Relaxed crystal structures

KNiOF2 (P42/mmc), relaxed in r2SCAN:
{"group": "P4_2/mmc", "cell": {"a": 3.863, "c": 8.222}, "sites": [["K", "2f", 0.5, 0.5, 0.25], ["Ni", "2a", 0, 0, 0], ["O", "2c", 0, 0.5, 0], ["F", "2d", 0, 0.5, 0.5], ["F", "2e", 0, 0, 0.25]]}

SrCaNi2H6 (Amm2), relaxed in r2SCAN:
{"group": "Amm2", "cell": {"a": 4.767, "b": 5.351, "c": 8.541}, "sites": [["Ca", "2a", 0, 0, 0.203], ["Sr", "2b", 0.5, 0, 0.7967], ["Ni", "2a", 0, 0, 0.5439], ["Ni", "2b", 0.5, 0, 0.4452], ["H", "2a", 0, 0, 0.7336], ["H", "2b", 0.5, 0, 0.2552], ["H", "8f", 0.2508, 0.3031, 0.003]]}

SrCaNi2H6 (P4/mmm), relaxed in r2SCAN:
{"group": "P4/mmm", "cell": {"a": 5.064, "c": 3.571}, "sites": [["Ca", "1a", 0, 0, 0], ["Sr", "1c", 0.5, 0.5, 0], ["Ni", "2e", 0, 0.5, 0.5], ["H", "2f", 0, 0.5, 0], ["H", "4k", 0.244, 0.244, 0.5]]}
